Relaxed structures: P63/m PrBr3(10-11) on P4/nmm BiOBr(001)

1 cell of PrBr3(10-11) on 4 of BiOBr(001), with [1-210] along [100]; the film is strained by −1.1% and −4.0% in the plane and +1.7% along its normal. The learned potential PET-MAD placed the film on the substrate, for up to three pairs of terminations. DFT then relaxed up to 6 Å on each side of the interface, with the rest of the substrate held and the rest of the film rigid, and the same atoms of each slab alone.

The interface (24 Bi, 54 Br, 24 O and 10 Pr atoms), relaxed in r2SCAN+rVV10:
112
Lattice="-7.8514 0 0 -3.9257 -7.8514 0 0 0 57.6" pbc="T T F"
Br -9.818 -7.847 7.234
Br -5.892 -7.847 7.234
Br -5.892 -3.921 7.234
Br -1.967 -3.921 7.234
Bi -7.857 -5.889 8.828
Bi -3.932 -5.889 8.828
Bi -7.857 -1.964 8.828
Bi -3.932 -1.964 8.828
O -7.854 -7.849 10.069
O -3.929 -7.849 10.069
O -9.817 -5.888 10.069
O -5.892 -5.888 10.069
O -7.854 -3.923 10.069
O -3.929 -3.923 10.069
O -5.891 -1.962 10.069
O -1.966 -1.962 10.069
Bi -9.817 -7.849 11.315
Bi -5.891 -7.849 11.315
Bi -5.891 -3.923 11.315
Bi -1.966 -3.923 11.315
Br -7.851 -5.889 12.855
Br -3.926 -5.889 12.855
Br -7.851 -1.963 12.855
Br -3.926 -1.963 12.855
Br -5.889 -3.926 15.408
Br -1.963 -3.926 15.408
Br -5.889 0 15.408
Br -1.963 0 15.408
Bi -7.851 -5.889 16.956
Bi -3.926 -5.889 16.956
Bi -7.851 -1.963 16.956
Bi -3.926 -1.963 16.956
O -9.814 -5.889 18.205
O -5.889 -5.889 18.205
O -7.851 -3.926 18.205
O -3.926 -3.926 18.205
O -5.889 -1.963 18.205
O -1.963 -1.963 18.205
O -3.926 0 18.205
O 0 0 18.205
Bi -5.889 -3.926 19.453
Bi -1.963 -3.926 19.453
Bi -5.889 0 19.453
Bi -1.963 0 19.453
Br -7.851 -5.889 21.001
Br -3.926 -5.889 21.001
Br -7.851 -1.963 21.001
Br -3.926 -1.963 21.001
Br -5.889 -3.926 23.554
Br -1.963 -3.926 23.554
Br -5.889 0 23.554
Br -1.963 0 23.554
Bi -7.845 -5.899 25.099
Bi -3.931 -5.879 25.093
Bi -7.849 -1.97 25.097
Bi -3.927 -1.96 25.101
O -3.928 -7.849 26.338
O -9.817 -5.892 26.328
O -5.886 -5.891 26.343
O -7.849 -3.926 26.337
O -3.928 -3.927 26.343
O -5.885 -1.972 26.34
O -1.962 -1.956 26.339
O -3.922 -0.005 26.344
Bi -9.834 -7.84 27.578
Bi -9.808 -3.938 27.575
Bi -5.892 -3.921 27.586
Bi -1.952 -0.007 27.576
Br -3.878 -5.933 29.141
Br -7.905 -5.848 29.11
Br -7.839 -1.939 29.123
Br -3.911 -2.009 29.192
Br -5.755 -4.159 31.672
Br -6.947 -7.718 31.957
Br -8.893 -2.928 32.476
Pr -3.854 -2.52 33.129
Pr -7.791 -5.462 33.679
Br -3.053 -5.398 33.812
Br -5.174 -0.281 34.636
Br -6.001 -3.527 35.139
Br -5.731 -7.028 35.402
Br -2.591 -2.462 35.882
Br -8.646 -5.237 36.65
Pr -3.89 -5.042 36.81
Pr -3.873 -0.178 37.456
Br -10.907 -7.818 37.654
Br -5.156 -2.721 38.418
Br -5.986 -5.96 38.853
Br -1.769 -1.579 39.215
Br -2.599 -4.818 39.649
Br -8.621 -7.57 40.417
Pr -3.882 -7.359 40.613
Pr -3.873 -2.492 41.25
Br -6.981 -2.28 41.447
Br -5.156 -5.035 42.212
Br -2.06 -0.422 42.647
Br -9.62 -3.893 43.009
Br -10.45 -7.132 43.443
Br -4.696 -2.032 44.211
Pr -7.808 -1.822 44.407
Pr -3.873 -4.82 45.081
Br -6.968 -4.641 45.241
Br -5.182 -7.42 46.014
Br -2.012 -2.856 46.578
Br -9.611 -6.389 46.776
Br -6.516 -1.809 47.242
Br -4.716 -4.55 48.109
Pr -7.808 -4.493 48.299
Pr -3.885 -7.44 48.788
Br -6.714 -7.073 49.547
Br -9.909 -5.716 50.333
Br -8.182 -2.259 50.276

The strained slab of P63/m PrBr3(10-11) alone (30 Br and 10 Pr atoms), relaxed in r2SCAN+rVV10:
40
Lattice="-7.8514 0 0 -3.9257 -7.8514 0 0 0 32" pbc="T T F"
Br -5.69 -4.222 6.7
Br -7.366 -7.744 6.775
Br -8.89 -2.888 7.534
Pr -3.868 -2.538 8.217
Pr -7.792 -5.486 8.692
Br -3.021 -5.416 8.877
Br -5.159 -0.311 9.736
Br -5.997 -3.567 10.195
Br -5.732 -7.07 10.397
Br -2.579 -2.507 10.958
Br -8.632 -5.281 11.705
Pr -3.878 -5.094 11.867
Pr -3.866 -0.231 12.52
Br -6.975 -0.02 12.717
Br -5.15 -2.774 13.481
Br -5.979 -6.013 13.916
Br -1.762 -1.633 14.278
Br -2.592 -4.871 14.712
Br -8.615 -7.623 15.48
Pr -3.876 -7.412 15.676
Pr -3.866 -2.545 16.313
Br -6.975 -2.333 16.511
Br -5.15 -5.088 17.275
Br -2.053 -0.475 17.71
Br -9.613 -3.946 18.072
Br -10.444 -7.185 18.506
Br -4.689 -2.085 19.274
Pr -7.802 -1.875 19.47
Pr -3.867 -4.873 20.145
Br -6.962 -4.694 20.304
Br -5.175 -7.473 21.077
Br -2.006 -2.909 21.641
Br -9.604 -6.443 21.839
Br -6.509 -1.862 22.305
Br -4.71 -4.603 23.172
Pr -7.802 -4.546 23.362
Pr -3.878 -7.494 23.851
Br -6.708 -7.126 24.61
Br -8.175 -2.312 25.339
Br -9.902 -5.769 25.396
